Relaxed crystal structures

HfTaSi (Fmmm), relaxed in r2SCAN:
{"group": "Fmmm", "cell": {"a": 8.791, "b": 9.082, "c": 5.127}, "sites": [["Hf", "8g", 0.1612, 0, 0], ["Ta", "8h", 0, 0.3423, 0], ["Si", "8f", 0.25, 0.25, 0.25]]}

HfTiSi (Fmmm), relaxed in r2SCAN:
{"group": "Fmmm", "cell": {"a": 8.853, "b": 9.123, "c": 5.057}, "sites": [["Hf", "8g", 0.1573, 0, 0], ["Ti", "8h", 0, 0.3461, 0], ["Si", "8f", 0.25, 0.25, 0.25]]}

HfTaSi (P4/mbm), relaxed in r2SCAN:
{"group": "P4/mbm", "cell": {"a": 6.316, "c": 5.151}, "sites": [["Hf", "4g", 0.1597, 0.6597, 0], ["Ta", "4h", 0.3413, 0.8413, 0.5], ["Si", "4e", 0, 0, 0.261]]}

Hf4CoSi (P4/mcc), relaxed in r2SCAN:
{"group": "P4/mcc", "cell": {"a": 6.43, "c": 5.291}, "sites": [["Hf", "8m", 0.1721, 0.6547, 0], ["Si", "2a", 0, 0, 0.25], ["Co", "2c", 0.5, 0.5, 0.25]]}

Hf2Mo3Si (R-3m), relaxed in r2SCAN:
{"group": "R-3m", "cell": {"a": 5.25, "c": 12.939}, "sites": [["Hf", "6c", 0, 0, 0.3763], ["Mo", "9d", 0.5, 0, 0.5], ["Si", "3a", 0, 0, 0]]}

HfTaSi (Ima2), relaxed in r2SCAN:
{"group": "Ima2", "cell": {"a": 5.125, "b": 6.34, "c": 6.322}, "sites": [["Hf", "4b", 0.25, 0.1577, 0.659], ["Ta", "4b", 0.25, 0.8371, 0.3404], ["Si", "4a", 0, 0, 0.0046]]}

HfMoSi (P4/nmm), relaxed in r2SCAN:
{"group": "P4/nmm", "origin": 2, "cell": {"a": 3.735, "c": 7.181}, "sites": [["Hf", "2c", 0.25, 0.25, 0.6412], ["Mo", "2a", 0.75, 0.25, 0], ["Si", "2c", 0.25, 0.25, 0.2614]]}

HfTaSi (P4/nmm), relaxed in r2SCAN:
{"group": "P4/nmm", "origin": 2, "cell": {"a": 3.802, "c": 7.348}, "sites": [["Hf", "2c", 0.25, 0.25, 0.6373], ["Ta", "2a", 0.75, 0.25, 0], ["Si", "2c", 0.25, 0.25, 0.2618]]}
